Relaxed structures from a DFT study of MoF6 adsorbed on bare Co(0001)

They can include metastable forms and reference structures, such as a clean host or a free molecule. Learned potentials proposed many of the starting structures, and made any amorphous part.

A slab (64 Co, 6 F and 1 Mo atoms, net moment 114.5 μB), relaxed in r2SCAN+rVV10 with the first 32 atoms held:
71
Lattice="9.8533 0 0 -4.9267 8.5332 0 0 0 27" pbc="T T F"
Co 0 1.422 5
Co 2.463 1.422 5
Co 4.927 1.422 5
Co 7.39 1.422 5
Co -1.232 3.555 5
Co 1.232 3.555 5
Co 3.695 3.555 5
Co 6.158 3.555 5
Co -2.463 5.689 5
Co 0 5.689 5
Co 2.463 5.689 5
Co 4.927 5.689 5
Co -3.695 7.822 5
Co -1.232 7.822 5
Co 1.232 7.822 5
Co 3.695 7.822 5
Co 1.232 0.711 7.001
Co 3.695 0.711 7.001
Co 6.158 0.711 7.001
Co 8.622 0.711 7.001
Co 0 2.844 7.001
Co 2.463 2.844 7.001
Co 4.927 2.844 7.001
Co 7.39 2.844 7.001
Co -1.232 4.978 7.001
Co 1.232 4.978 7.001
Co 3.695 4.978 7.001
Co 6.158 4.978 7.001
Co -2.463 7.111 7.001
Co 0 7.111 7.001
Co 2.463 7.111 7.001
Co 4.927 7.111 7.001
Co 2.427 1.443 9.049
Co 7.355 1.442 9.047
Co 3.659 3.576 9.049
Co 6.122 3.576 9.047
Co 4.892 5.712 9.045
Co -3.733 7.84 9.045
Co -1.268 7.843 9.047
Co 1.197 7.842 9.047
Co 3.662 7.841 9.044
Co 4.89 1.443 9.056
Co -0.035 1.457 9.065
Co -1.254 3.582 9.106
Co 1.184 3.583 9.11
Co -2.484 5.7 9.067
Co -0.035 5.694 9.107
Co 2.415 5.702 9.065
Co 1.21 0.712 10.963
Co 3.67 0.728 10.976
Co 6.127 0.729 10.977
Co 8.585 0.714 10.964
Co 2.463 2.845 10.969
Co 7.336 2.845 10.967
Co 4.899 2.857 10.976
Co 3.682 4.996 10.963
Co 6.112 4.994 10.963
Co -2.5 7.142 10.963
Co 2.442 7.141 10.964
Co 4.896 7.128 10.976
Co -0.028 7.157 10.968
Co -0.03 2.822 11.076
Co -1.295 5.013 11.082
Co 1.235 5.014 11.077
F 0.026 2.804 13.101
F -1.369 5.049 13.095
F 1.272 4.976 13.104
Mo -0.058 4.294 14.391
F -1.416 3.364 15.192
F 0.054 5.932 15.198
F 1.223 3.56 15.519

A slab (64 Co, 6 F and 1 Mo atoms, net moment 114.6 μB), relaxed in r2SCAN+rVV10 with the first 32 atoms held:
71
Lattice="9.8533 0 0 -4.9267 8.5332 0 0 0 27" pbc="T T F"
Co 0 1.422 5
Co 2.463 1.422 5
Co 4.927 1.422 5
Co 7.39 1.422 5
Co -1.232 3.555 5
Co 1.232 3.555 5
Co 3.695 3.555 5
Co 6.158 3.555 5
Co -2.463 5.689 5
Co 0 5.689 5
Co 2.463 5.689 5
Co 4.927 5.689 5
Co -3.695 7.822 5
Co -1.232 7.822 5
Co 1.232 7.822 5
Co 3.695 7.822 5
Co 1.232 0.711 7.001
Co 3.695 0.711 7.001
Co 6.158 0.711 7.001
Co 8.622 0.711 7.001
Co 0 2.844 7.001
Co 2.463 2.844 7.001
Co 4.927 2.844 7.001
Co 7.39 2.844 7.001
Co -1.232 4.978 7.001
Co 1.232 4.978 7.001
Co 3.695 4.978 7.001
Co 6.158 4.978 7.001
Co -2.463 7.111 7.001
Co 0 7.111 7.001
Co 2.463 7.111 7.001
Co 4.927 7.111 7.001
Co 2.429 1.411 9.05
Co 7.355 1.438 9.046
Co 1.146 3.598 9.047
Co 3.708 3.595 9.043
Co -2.499 5.702 9.027
Co -0.036 5.709 9.045
Co 4.894 5.71 9.047
Co 1.193 7.843 9.034
Co 3.664 7.841 9.033
Co -0.015 1.451 9.1
Co 4.873 1.452 9.102
Co -1.263 3.562 9.063
Co 6.12 3.562 9.065
Co 2.428 5.697 9.084
Co -3.732 7.846 9.072
Co -1.264 7.848 9.072
Co 2.433 2.859 10.803
Co 6.141 0.727 10.965
Co 8.585 0.727 10.964
Co 7.363 2.861 10.972
Co -1.252 4.99 10.956
Co 6.123 4.99 10.957
Co -2.491 7.081 10.959
Co -0.003 7.097 10.956
Co 4.873 7.097 10.959
Co 2.436 7.169 10.955
Co 1.187 0.671 11.081
Co 3.686 0.67 11.079
Co -0.035 2.858 11.114
Co 4.905 2.857 11.113
Co 1.232 5.006 11.06
Co 3.637 5.006 11.059
F 2.446 4.478 12.705
F 1.27 0.686 13.14
F 3.615 0.681 13.137
Mo 2.447 2.26 13.092
F 4.335 2.945 13.067
F 0.555 2.95 13.057
F 2.435 2.918 14.843

A slab (64 Co, 6 F and 1 Mo atoms, net moment 117.7 μB), relaxed in r2SCAN+rVV10 with the first 32 atoms held:
71
Lattice="9.8533 0 0 -4.9267 8.5332 0 0 0 27" pbc="T T F"
Co 0 1.422 5
Co 2.463 1.422 5
Co 4.927 1.422 5
Co 7.39 1.422 5
Co -1.232 3.555 5
Co 1.232 3.555 5
Co 3.695 3.555 5
Co 6.158 3.555 5
Co -2.463 5.689 5
Co 0 5.689 5
Co 2.463 5.689 5
Co 4.927 5.689 5
Co -3.695 7.822 5
Co -1.232 7.822 5
Co 1.232 7.822 5
Co 3.695 7.822 5
Co 1.232 0.711 7.001
Co 3.695 0.711 7.001
Co 6.158 0.711 7.001
Co 8.622 0.711 7.001
Co 0 2.844 7.001
Co 2.463 2.844 7.001
Co 4.927 2.844 7.001
Co 7.39 2.844 7.001
Co -1.232 4.978 7.001
Co 1.232 4.978 7.001
Co 3.695 4.978 7.001
Co 6.158 4.978 7.001
Co -2.463 7.111 7.001
Co 0 7.111 7.001
Co 2.463 7.111 7.001
Co 4.927 7.111 7.001
Co 4.888 1.443 9.047
Co 3.664 3.574 9.04
Co 6.124 3.578 9.044
Co -2.502 5.718 9.049
Co -0.035 5.713 9.047
Co 2.426 5.707 9.042
Co 1.194 7.85 9.035
Co -0.033 1.444 9.097
Co 2.411 1.44 9.07
Co 7.363 1.444 9.057
Co -1.261 3.571 9.059
Co 1.192 3.572 9.063
Co 4.893 5.723 9.064
Co -3.743 7.838 9.146
Co -1.278 7.835 9.07
Co 3.674 7.847 9.074
Co 2.408 7.12 10.95
Co 3.698 0.748 10.961
Co 6.135 0.729 10.965
Co 8.543 0.716 11.018
Co -0.031 2.901 11.045
Co 2.456 2.893 10.969
Co 4.901 2.866 10.975
Co 7.343 2.884 10.969
Co -1.265 4.999 10.962
Co 1.195 4.987 10.973
Co 3.648 4.985 10.962
Co 6.136 4.995 10.966
Co -0.011 7.121 10.961
Co 1.278 0.743 11.101
Co -2.458 7.115 11.07
Co 4.838 7.083 11.073
F -0.145 1.329 12.67
F -2.764 8.262 12.806
F 4.802 7.285 13.131
Mo 0.684 0.127 14.254
F 1.707 1.635 14.497
F 9.024 0.344 15.294
F -3.481 7.515 15.497

A slab (64 Co, 6 F and 1 Mo atoms, net moment 114.5 μB), relaxed in r2SCAN+rVV10 with the first 32 atoms held:
71
Lattice="9.8533 0 0 -4.9267 8.5332 0 0 0 27" pbc="T T F"
Co 0 1.422 5
Co 2.463 1.422 5
Co 4.927 1.422 5
Co 7.39 1.422 5
Co -1.232 3.555 5
Co 1.232 3.555 5
Co 3.695 3.555 5
Co 6.158 3.555 5
Co -2.463 5.689 5
Co 0 5.689 5
Co 2.463 5.689 5
Co 4.927 5.689 5
Co -3.695 7.822 5
Co -1.232 7.822 5
Co 1.232 7.822 5
Co 3.695 7.822 5
Co 1.232 0.711 7.001
Co 3.695 0.711 7.001
Co 6.158 0.711 7.001
Co 8.622 0.711 7.001
Co 0 2.844 7.001
Co 2.463 2.844 7.001
Co 4.927 2.844 7.001
Co 7.39 2.844 7.001
Co -1.232 4.978 7.001
Co 1.232 4.978 7.001
Co 3.695 4.978 7.001
Co 6.158 4.978 7.001
Co -2.463 7.111 7.001
Co 0 7.111 7.001
Co 2.463 7.111 7.001
Co 4.927 7.111 7.001
Co 4.889 1.444 9.048
Co 7.353 1.443 9.047
Co 6.122 3.58 9.045
Co -2.502 5.708 9.044
Co -0.037 5.71 9.048
Co 2.428 5.71 9.046
Co 4.893 5.708 9.044
Co -1.269 7.844 9.049
Co 3.659 7.843 9.047
Co -0.024 1.449 9.108
Co 2.414 1.451 9.109
Co -1.254 3.569 9.065
Co 1.196 3.562 9.106
Co 3.645 3.569 9.067
Co 1.194 7.844 9.056
Co -3.731 7.858 9.065
Co 3.691 0.713 10.968
Co 6.128 0.725 10.976
Co 8.564 0.712 10.969
Co 4.913 2.861 10.963
Co 7.344 2.863 10.962
Co -1.27 5.009 10.963
Co 1.201 5.025 10.967
Co 3.673 5.01 10.964
Co 6.128 4.996 10.976
Co -2.486 7.115 10.964
Co -0.027 7.13 10.977
Co 2.43 7.13 10.975
Co 4.89 7.113 10.963
Co 1.202 0.69 11.077
Co -0.063 2.881 11.076
Co 2.468 2.882 11.084
F 1.144 0.675 13.103
F -0.099 2.846 13.103
F 2.537 2.921 13.096
Mo 1.227 2.166 14.394
F 2.591 1.244 15.193
F 1.109 3.805 15.201
F -0.053 1.431 15.52

A slab (64 Co, 6 F and 1 Mo atoms, net moment 115 μB), relaxed in r2SCAN+rVV10 with the first 32 atoms held:
71
Lattice="9.8533 0 0 -4.9267 8.5332 0 0 0 27" pbc="T T F"
Co 0 1.422 5
Co 2.463 1.422 5
Co 4.927 1.422 5
Co 7.39 1.422 5
Co -1.232 3.555 5
Co 1.232 3.555 5
Co 3.695 3.555 5
Co 6.158 3.555 5
Co -2.463 5.689 5
Co 0 5.689 5
Co 2.463 5.689 5
Co 4.927 5.689 5
Co -3.695 7.822 5
Co -1.232 7.822 5
Co 1.232 7.822 5
Co 3.695 7.822 5
Co 1.232 0.711 7.001
Co 3.695 0.711 7.001
Co 6.158 0.711 7.001
Co 8.622 0.711 7.001
Co 0 2.844 7.001
Co 2.463 2.844 7.001
Co 4.927 2.844 7.001
Co 7.39 2.844 7.001
Co -1.232 4.978 7.001
Co 1.232 4.978 7.001
Co 3.695 4.978 7.001
Co 6.158 4.978 7.001
Co -2.463 7.111 7.001
Co 0 7.111 7.001
Co 2.463 7.111 7.001
Co 4.927 7.111 7.001
Co 4.896 1.441 9.025
Co -1.271 3.577 9.037
Co 6.134 3.571 9.045
Co -2.49 5.7 9.045
Co 4.888 5.71 9.022
Co -1.264 7.838 9.025
Co 1.196 7.841 9.029
Co -0.041 1.417 9.107
Co 7.383 1.436 9.088
Co 2.41 1.452 9.091
Co 1.215 3.592 9.107
Co 3.654 3.572 9.06
Co -0.016 5.686 9.088
Co 2.416 5.704 9.062
Co -3.731 7.847 9.06
Co 3.657 7.853 9.062
Co 3.719 0.696 10.933
Co 4.919 2.854 10.943
Co 6.091 5.015 10.944
Co -2.476 7.11 10.942
Co 6.141 0.72 10.953
Co 0.008 2.839 10.962
Co 7.3 2.848 11.011
Co 3.665 5.017 10.956
Co -1.281 5.052 11.012
Co -0.017 7.119 10.953
Co 2.422 7.133 10.959
Co 4.877 7.115 10.956
Co 1.263 0.67 11.082
Co 2.513 2.836 11.085
Co 8.588 0.7 11.173
Co 1.222 5.011 11.176
F -1.416 3.66 12.413
F 9.025 1.211 13.077
F 0.999 4.374 13.078
F 1.556 0.524 13.156
Mo 0.869 2.34 13.213
F 2.785 2.653 13.16
F 0.02 2.829 14.785

A slab (64 Co, 6 F and 1 Mo atoms, net moment 103.2 μB), relaxed in rev-vdW-DF2 with the first 32 atoms held:
71
Lattice="9.8918 0 0 -4.9459 8.5665 0 0 0 27.1053" pbc="T T F"
Co 0 1.428 5.019
Co 2.473 1.428 5.019
Co 4.946 1.428 5.019
Co 7.419 1.428 5.019
Co -1.237 3.569 5.019
Co 1.237 3.569 5.019
Co 3.709 3.569 5.019
Co 6.182 3.569 5.019
Co -2.473 5.711 5.019
Co 0 5.711 5.019
Co 2.473 5.711 5.019
Co 4.946 5.711 5.019
Co -3.709 7.853 5.019
Co -1.237 7.853 5.019
Co 1.237 7.853 5.019
Co 3.709 7.853 5.019
Co 1.237 0.714 7.028
Co 3.709 0.714 7.028
Co 6.182 0.714 7.028
Co 8.656 0.714 7.028
Co 0 2.855 7.028
Co 2.473 2.855 7.028
Co 4.946 2.855 7.028
Co 7.419 2.855 7.028
Co -1.237 4.997 7.028
Co 1.237 4.997 7.028
Co 3.709 4.997 7.028
Co 6.182 4.997 7.028
Co -2.473 7.139 7.028
Co 0 7.139 7.028
Co 2.473 7.139 7.028
Co 4.946 7.139 7.028
Co 0.023 1.43 9.104
Co 2.471 1.429 9.103
Co 4.955 1.423 9.058
Co 7.43 1.423 9.059
Co 1.246 3.549 9.104
Co -1.215 3.557 9.073
Co 3.707 3.557 9.07
Co 6.193 3.567 9.058
Co -2.466 5.703 9.058
Co 0.009 5.704 9.059
Co 2.482 5.705 9.058
Co 4.957 5.705 9.058
Co -1.227 7.847 9.058
Co 1.246 7.847 9.062
Co 3.72 7.848 9.058
Co -3.7 7.861 9.07
Co 3.745 0.694 10.991
Co 6.189 0.706 11.005
Co 8.634 0.695 10.99
Co 4.973 2.853 10.992
Co 7.404 2.853 10.994
Co -1.241 5.012 10.994
Co 1.243 5.025 10.99
Co 3.726 5.011 10.991
Co 6.189 4.994 11.002
Co -2.457 7.116 10.992
Co 0.01 7.137 11.005
Co 2.476 7.137 11.004
Co 4.943 7.117 10.991
Co 1.242 0.672 11.081
Co -0.028 2.872 11.083
Co 2.512 2.872 11.081
F 1.247 0.633 13.137
F -0.062 2.89 13.14
F 2.55 2.887 13.137
Mo 1.246 2.137 14.415
F -0.123 1.342 15.377
F 2.617 1.343 15.378
F 1.247 3.723 15.371

A slab (64 Co, 6 F and 1 Mo atoms, net moment 104.9 μB), relaxed in vdW-DF2 with the first 32 atoms held:
71
Lattice="10.2031 0 0 -5.1016 8.8362 0 0 0 27.9585" pbc="T T F"
Co 0 1.472 5.178
Co 2.55 1.472 5.178
Co 5.102 1.472 5.178
Co 7.652 1.472 5.178
Co -1.276 3.681 5.178
Co 1.276 3.681 5.178
Co 3.826 3.681 5.178
Co 6.377 3.681 5.178
Co -2.55 5.891 5.178
Co 0 5.891 5.178
Co 2.55 5.891 5.178
Co 5.102 5.891 5.178
Co -3.826 8.1 5.178
Co -1.276 8.1 5.178
Co 1.276 8.1 5.178
Co 3.826 8.1 5.178
Co 1.276 0.736 7.249
Co 3.826 0.736 7.249
Co 6.377 0.736 7.249
Co 8.928 0.736 7.249
Co 0 2.945 7.249
Co 2.55 2.945 7.249
Co 5.102 2.945 7.249
Co 7.652 2.945 7.249
Co -1.276 5.155 7.249
Co 1.276 5.155 7.249
Co 3.826 5.155 7.249
Co 6.377 5.155 7.249
Co -2.55 7.363 7.249
Co 0 7.363 7.249
Co 2.55 7.363 7.249
Co 5.102 7.363 7.249
Co 5.114 1.465 9.344
Co 7.666 1.466 9.345
Co 6.391 3.677 9.343
Co -2.541 5.88 9.343
Co 0.012 5.881 9.345
Co 2.563 5.881 9.343
Co 5.116 5.881 9.342
Co -1.264 8.091 9.344
Co 1.288 8.092 9.349
Co 3.839 8.092 9.344
Co 0.028 1.473 9.4
Co 2.549 1.474 9.401
Co -1.248 3.665 9.361
Co 1.289 3.655 9.403
Co 3.824 3.664 9.358
Co -3.813 8.108 9.358
Co 3.871 0.709 11.332
Co 6.386 0.725 11.348
Co 8.902 0.711 11.33
Co 5.137 2.94 11.332
Co 7.636 2.941 11.335
Co 6.386 5.149 11.345
Co -1.28 5.17 11.336
Co 1.283 5.188 11.331
Co 3.848 5.17 11.331
Co -2.53 7.336 11.334
Co 5.1 7.336 11.331
Co 0.013 7.359 11.349
Co 2.556 7.359 11.347
Co 1.285 0.681 11.431
Co -0.036 2.967 11.434
Co 2.605 2.966 11.438
F 1.246 0.674 13.531
F -0.054 2.931 13.534
F 2.66 2.994 13.521
Mo 1.31 2.213 14.845
F 2.708 1.306 15.71
F 1.226 3.872 15.718
F -0.024 1.441 15.959

The free adsorbate (6 F and 1 Mo atoms), relaxed in rev-vdW-DF2:
7
pbc="F F F"
Mo 0 0 0
F -0.483 -0.096 1.775
F 0.484 0.097 -1.775
F 0.281 -1.82 -0.027
F 1.755 0.264 0.493
F -1.756 -0.264 -0.49
F -0.281 1.82 0.024

The free adsorbate (6 F and 1 Mo atoms), relaxed in vdW-DF2:
7
pbc="F F F"
Mo 0 0 0
F -0.49 -0.099 1.802
F 0.491 0.099 -1.802
F 0.284 -1.848 -0.026
F 1.782 0.268 0.501
F -1.782 -0.268 -0.498
F -0.284 1.848 0.024

A slab (64 Co, 6 F and 1 Mo atoms, net moment 103.3 μB), relaxed in rev-vdW-DF2 with the first 32 atoms held:
71
Lattice="9.8918 0 0 -4.9459 8.5665 0 0 0 27.1053" pbc="T T F"
Co 0 1.428 5.019
Co 2.473 1.428 5.019
Co 4.946 1.428 5.019
Co 7.419 1.428 5.019
Co -1.237 3.569 5.019
Co 1.237 3.569 5.019
Co 3.709 3.569 5.019
Co 6.182 3.569 5.019
Co -2.473 5.711 5.019
Co 0 5.711 5.019
Co 2.473 5.711 5.019
Co 4.946 5.711 5.019
Co -3.709 7.853 5.019
Co -1.237 7.853 5.019
Co 1.237 7.853 5.019
Co 3.709 7.853 5.019
Co 1.237 0.714 7.028
Co 3.709 0.714 7.028
Co 6.182 0.714 7.028
Co 8.656 0.714 7.028
Co 0 2.855 7.028
Co 2.473 2.855 7.028
Co 4.946 2.855 7.028
Co 7.419 2.855 7.028
Co -1.237 4.997 7.028
Co 1.237 4.997 7.028
Co 3.709 4.997 7.028
Co 6.182 4.997 7.028
Co -2.473 7.139 7.028
Co 0 7.139 7.028
Co 2.473 7.139 7.028
Co 4.946 7.139 7.028
Co 4.957 1.424 9.042
Co -1.237 3.57 9.049
Co -1.228 7.845 9.043
Co 0.003 1.404 9.081
Co 2.466 1.432 9.079
Co 7.442 1.425 9.07
Co 1.259 3.578 9.08
Co 3.71 3.567 9.059
Co 6.191 3.569 9.079
Co -2.468 5.704 9.079
Co 0.014 5.692 9.07
Co 2.467 5.707 9.069
Co 4.953 5.707 9.052
Co 1.244 7.848 9.054
Co -3.707 7.853 9.059
Co 3.71 7.86 9.069
Co 3.745 0.693 10.972
Co 6.176 0.712 10.982
Co 0.01 2.85 10.985
Co 4.943 2.833 10.97
Co 7.403 2.847 11.032
Co -1.237 5.015 11.033
Co 3.718 5.01 10.98
Co -0.001 7.145 10.982
Co 2.468 7.142 10.991
Co 4.939 7.125 10.98
Co -2.455 7.152 10.97
Co 1.269 0.664 11.052
Co 8.634 0.714 11.099
Co 2.533 2.852 11.052
Co 1.226 5.015 11.098
Co 6.148 5.017 11.058
F 7.378 4.306 12.51
F 0.827 4.582 13.049
F 8.808 1.27 13.053
Mo 0.538 2.54 13.11
F 1.277 0.727 13.165
F 2.478 2.809 13.166
F -0.54 3.165 14.483

A slab (64 Co, 6 F and 1 Mo atoms, net moment 105 μB), relaxed in vdW-DF2 with the first 32 atoms held:
71
Lattice="10.2031 0 0 -5.1016 8.8362 0 0 0 27.9585" pbc="T T F"
Co 0 1.472 5.178
Co 2.55 1.472 5.178
Co 5.102 1.472 5.178
Co 7.652 1.472 5.178
Co -1.276 3.681 5.178
Co 1.276 3.681 5.178
Co 3.826 3.681 5.178
Co 6.377 3.681 5.178
Co -2.55 5.891 5.178
Co 0 5.891 5.178
Co 2.55 5.891 5.178
Co 5.102 5.891 5.178
Co -3.826 8.1 5.178
Co -1.276 8.1 5.178
Co 1.276 8.1 5.178
Co 3.826 8.1 5.178
Co 1.276 0.736 7.249
Co 3.826 0.736 7.249
Co 6.377 0.736 7.249
Co 8.928 0.736 7.249
Co 0 2.945 7.249
Co 2.55 2.945 7.249
Co 5.102 2.945 7.249
Co 7.652 2.945 7.249
Co -1.276 5.155 7.249
Co 1.276 5.155 7.249
Co 3.826 5.155 7.249
Co 6.377 5.155 7.249
Co -2.55 7.363 7.249
Co 0 7.363 7.249
Co 2.55 7.363 7.249
Co 5.102 7.363 7.249
Co 5.117 1.468 9.32
Co -1.266 3.677 9.348
Co 3.83 3.677 9.342
Co 5.114 5.884 9.33
Co -3.821 8.099 9.343
Co -1.263 8.089 9.32
Co 1.288 8.093 9.339
Co 0.007 1.447 9.384
Co 2.544 1.477 9.371
Co 7.684 1.466 9.358
Co 1.301 3.689 9.384
Co 6.392 3.681 9.372
Co -2.543 5.878 9.372
Co 0.022 5.867 9.358
Co 2.548 5.883 9.353
Co 3.831 8.106 9.353
Co 3.875 0.708 11.307
Co 6.372 0.731 11.32
Co 0.024 2.932 11.347
Co 5.101 2.914 11.305
Co 3.838 5.169 11.316
Co 5.095 7.345 11.316
Co -2.524 7.38 11.305
Co 0.002 7.37 11.32
Co 2.55 7.364 11.331
Co 1.319 0.669 11.396
Co 2.632 2.942 11.396
Co 7.634 2.92 11.379
Co -1.263 5.184 11.379
Co 6.324 5.185 11.417
Co 8.896 0.726 11.458
Co 1.269 5.187 11.458
F 7.623 4.434 12.863
F 9.11 1.346 13.446
F 0.837 4.689 13.445
F 1.326 0.752 13.582
Mo 0.589 2.603 13.6
F 2.561 2.89 13.581
F -0.513 3.24 14.991
